Relaxed structures from a DFT study of interstitial H in amorphous InGaZnO4 of low density (4.75 g/cm³)

They can include metastable forms and reference structures, such as a clean host or a free molecule. Learned potentials proposed many of the starting structures, and made any amorphous part.

A periodic cell (Ga24HIn24O96Zn24, charge -1), relaxed in HSE06:
169
Lattice="13.7357 0 0 0 13.7357 0 0 0 13.7357" pbc="T T T"
O 4.647 5.038 0.029
Ga 9.762 1.88 0.094
O 13.13 3.235 0.093
O 9.207 9.631 0.146
O 7.949 1.255 0.241
Ga 9.307 5.074 0.188
Ga 13.175 11.692 0.172
O 6.591 7.454 0.31
O 9.143 12.474 0.262
Zn 2.667 9.414 0.418
Ga 6.275 5.673 0.54
Zn 5.1 8.441 0.732
O 10.22 3.557 0.786
O 6.423 11.916 0.76
O 12 12.899 0.873
O 1.813 5.531 0.984
Zn 8.287 8.119 0.99
O 1.037 11.555 1.034
In 1.435 3.425 1.073
In 4.261 1.917 1.201
O 0.954 8.857 1.33
O 9.161 6.431 1.409
O 4.028 13.526 1.443
Ga 12.034 3.875 1.48
In 8.348 11.018 1.512
O 0.625 0.884 1.58
In 0.104 6.433 1.649
Zn 2.062 13.226 1.565
O 11.758 5.687 1.72
O 4.074 9.504 1.872
O 9.943 1.055 1.961
Zn 7.941 0.89 2.214
Ga 10.782 13.217 2.244
O 2.802 2.741 2.426
O 0.087 4.212 2.445
O 6.403 5.37 2.358
O 7.76 9.327 2.5
Zn 5.509 12.343 2.555
O 8.161 2.76 2.844
Ga 10.334 6.145 2.802
In 0.913 10.459 2.865
O 9.817 11.772 2.853
O 5.365 2.547 2.983
O 11.662 2.894 3.025
Ga 6.715 3.765 3.181
O 6.788 13.595 3.243
Zn 0.107 0.144 3.383
Ga 9.877 2.825 3.46
O 13.655 7.067 3.533
O 1.539 12.539 3.491
O 12.721 10.19 3.566
Ga 4.038 9.569 3.691
O 11.991 13.178 3.679
O 10.481 7.654 3.806
Zn 3.714 3.549 3.883
O 9.758 4.765 3.94
Zn 12.309 8.375 3.886
O 4.628 11.317 3.933
In 5.877 6.534 4.035
Zn 8.672 8.691 4.022
In 13.35 3.303 4.183
O 4.215 5.314 4.33
Zn 5.764 0.96 4.375
O 2.267 9.886 4.354
In 11.117 11.191 4.363
O 7.782 7.045 4.623
O 4.61 8.074 4.572
O 13.534 1.406 4.944
O 9.992 1.719 4.943
O 6.885 4.556 4.908
In 3.068 12.301 4.936
O 4.072 0.321 5.112
Zn 11.582 0.616 5.151
Ga 8.575 5.433 5.231
H 3.035 2.84 5.322
Ga 0.024 6.543 5.302
O 9.774 9.743 5.351
Zn 3.406 6.578 5.471
O 13.502 4.725 5.592
O 1.635 7.193 5.829
O 12.504 7.786 5.854
O 5.784 2.036 5.994
In 10.529 7.929 6.203
O 11.086 12.021 6.21
Ga 3.754 1.669 6.349
Zn 1.875 9.652 6.286
Ga 6.678 3.502 6.477
O 9.492 6.238 6.626
O 8.527 3.767 6.706
O 2.515 11.469 6.718
Zn 0.308 0.956 6.813
In 9.799 2.172 6.927
O 11.482 0.865 7.144
O 2.231 0.697 7.225
Zn 9.992 10.711 7.177
Zn 13.198 4.117 7.435
O 3.634 6.159 7.423
O 13.567 12.898 7.587
O 11.229 3.637 7.682
Ga 11.763 12.853 7.767
O 3.831 2.623 7.931
In 1.793 6.934 7.93
O 6.199 4.328 8.017
O 1.439 8.975 7.969
O 10.126 8.982 8
O 0.038 2.393 8.231
In 9.758 5.018 8.249
O 0.005 5.81 8.152
In 1.742 12.511 8.329
In 4.154 4.576 8.581
O 10.395 11.923 8.691
O 9.58 1.677 8.969
In 2.116 2.099 8.996
In 11.787 2.026 9.106
O 10.977 6.278 9.429
O 2.251 4.213 9.485
Ga 6.813 3.888 9.72
Ga 12.825 6.249 9.653
In 10.885 8.376 9.731
O 8.537 4.505 9.827
O 11.86 0.005 9.896
O 1.59 0.249 9.934
O 12.923 8.107 9.922
O 1.616 11.15 9.942
O 1.926 7.166 10.03
In 1.046 9.11 10.022
O 6.845 2.083 10.31
Ga 10.336 12.673 10.332
Ga 8.621 1.547 10.507
O 5.249 4.492 10.478
Zn 13.581 0.031 10.742
O 11.613 3.28 10.681
Ga 1.64 5.481 10.671
O 3.547 1.964 10.873
O 13.572 5.292 11.059
O 8.858 13.526 11.096
Zn 5.314 1.176 11.206
Zn 9.966 4.133 11.177
O 10.689 8.471 11.737
O 10.741 11.51 11.723
Zn 13.077 3.536 11.848
O 0.403 1.688 11.877
In 1.818 11.6 11.947
Ga 2.244 1.25 12.008
O 8.993 2.587 12.031
O 5.796 13.22 11.963
In 4.141 3.721 12.089
O 2.605 5.109 12.132
O 0.909 9.626 12.116
O 10.238 5.539 12.448
O 13.668 12.695 12.431
Zn 11.487 6.88 12.624
O 2.723 13.363 12.669
Ga 10.578 9.971 12.768
In 7.567 13.167 12.949
O 11.171 1.07 12.966
Zn 7.213 2.815 13.002
O 3.44 10.758 12.965
Zn 10.712 12.949 13.029
O 5.378 2.268 13.102
O 2.696 2.467 13.425
In 4.542 12.387 13.419
O 7.571 4.621 13.524
O 13.078 7.209 13.534
O 3.55 7.818 13.467
Ga 13.688 8.901 13.485
Ga 3.116 6.112 13.594
In 13.132 1.007 13.664
O 12.255 10.112 13.685
